Relaxed crystal structures

ScRuP (P-62m), relaxed in r2SCAN:
{"group": "P-62m", "cell": {"a": 6.54, "c": 3.618}, "sites": [["Sc", "3f", 0.4099, 0, 0], ["Ru", "3g", 0.7569, 0, 0.5], ["P", "1a", 0, 0, 0], ["P", "2d", "1/3", "2/3", 0.5]]}

ScOsP (P-62m), relaxed in r2SCAN:
{"group": "P-62m", "cell": {"a": 6.522, "c": 3.65}, "sites": [["Sc", "3f", 0.4102, 0, 0], ["Os", "3g", 0.7549, 0, 0.5], ["P", "1a", 0, 0, 0], ["P", "2d", "1/3", "2/3", 0.5]]}

ZrOsP (P-62m), relaxed in PBEsol:
{"group": "P-62m", "cell": {"a": 6.397, "c": 3.827}, "sites": [["Zr", "3f", 0.4165, 0, 0], ["Os", "3g", 0.7542, 0, 0.5], ["P", "1a", 0, 0, 0], ["P", "2d", "1/3", "2/3", 0.5]]}

Zr3Ru3SiP2 (P-62m), relaxed in PBEsol:
{"group": "P-62m", "cell": {"a": 6.44, "c": 3.786}, "sites": [["Zr", "3f", 0.424, 0, 0], ["Ru", "3g", 0.7539, 0, 0.5], ["Si", "1a", 0, 0, 0], ["P", "2d", "1/3", "2/3", 0.5]]}

HfReP (P-62m), relaxed in PBEsol:
{"group": "P-62m", "cell": {"a": 6.674, "c": 3.496}, "sites": [["Hf", "3f", 0.4083, 0, 0], ["Re", "3g", 0.7531, 0, 0.5], ["P", "1a", 0, 0, 0], ["P", "2d", "1/3", "2/3", 0.5]]}

Sc3Ir3SiP2 (P-62m), relaxed in r2SCAN:
{"group": "P-62m", "cell": {"a": 6.37, "c": 3.895}, "sites": [["Sc", "3f", 0.4277, 0, 0], ["Ir", "3g", 0.7522, 0, 0.5], ["Si", "1a", 0, 0, 0], ["P", "2d", "1/3", "2/3", 0.5]]}

Y3Ir3SiP2 (P-62m), relaxed in r2SCAN:
{"group": "P-62m", "cell": {"a": 6.614, "c": 4.056}, "sites": [["Y", "3f", 0.4261, 0, 0], ["Ir", "3g", 0.7609, 0, 0.5], ["Si", "1a", 0, 0, 0], ["P", "2d", "1/3", "2/3", 0.5]]}

Sc3Rh3SiP2 (P-62m), relaxed in PBEsol:
{"group": "P-62m", "cell": {"a": 6.433, "c": 3.738}, "sites": [["Sc", "3f", 0.4236, 0, 0], ["Rh", "3g", 0.7518, 0, 0.5], ["Si", "1a", 0, 0, 0], ["P", "2d", "1/3", "2/3", 0.5]]}

Sc3Ir3GeP2 (P-62m), relaxed in r2SCAN:
{"group": "P-62m", "cell": {"a": 6.37, "c": 3.974}, "sites": [["Sc", "3f", 0.4313, 0, 0], ["Ir", "3g", 0.748, 0, 0.5], ["Ge", "1a", 0, 0, 0], ["P", "2d", "1/3", "2/3", 0.5]]}

Sc3Ir3SnP2 (P-62m), relaxed in r2SCAN:
{"group": "P-62m", "cell": {"a": 6.422, "c": 4.136}, "sites": [["Sc", "3f", 0.4483, 0, 0], ["Ir", "3g", 0.7402, 0, 0.5], ["Sn", "1a", 0, 0, 0], ["P", "2d", "1/3", "2/3", 0.5]]}

Sc3Ir3SnP2 (P-6), relaxed in r2SCAN:
{"group": "P-6", "cell": {"a": 6.583, "c": 3.914}, "sites": [["Sc", "3j", 0.4235, 0.0242, 0], ["Ir", "3k", 0.7729, 0.0268, 0.5], ["P", "1a", 0, 0, 0], ["Sn", "1d", "1/3", "2/3", 0.5], ["P", "1f", "2/3", "1/3", 0.5]]}

Sc3Ir3SnP2 (P-6m2), relaxed in r2SCAN:
{"group": "P-6m2", "cell": {"a": 4.376, "c": 9.005}, "sites": [["Sc", "2g", 0, 0, 0.1723], ["Sc", "1b", 0, 0, 0.5], ["Ir", "1e", "2/3", "1/3", 0], ["Sn", "1c", "1/3", "2/3", 0], ["Ir", "2h", "1/3", "2/3", 0.3314], ["P", "2i", "2/3", "1/3", 0.2907]]}
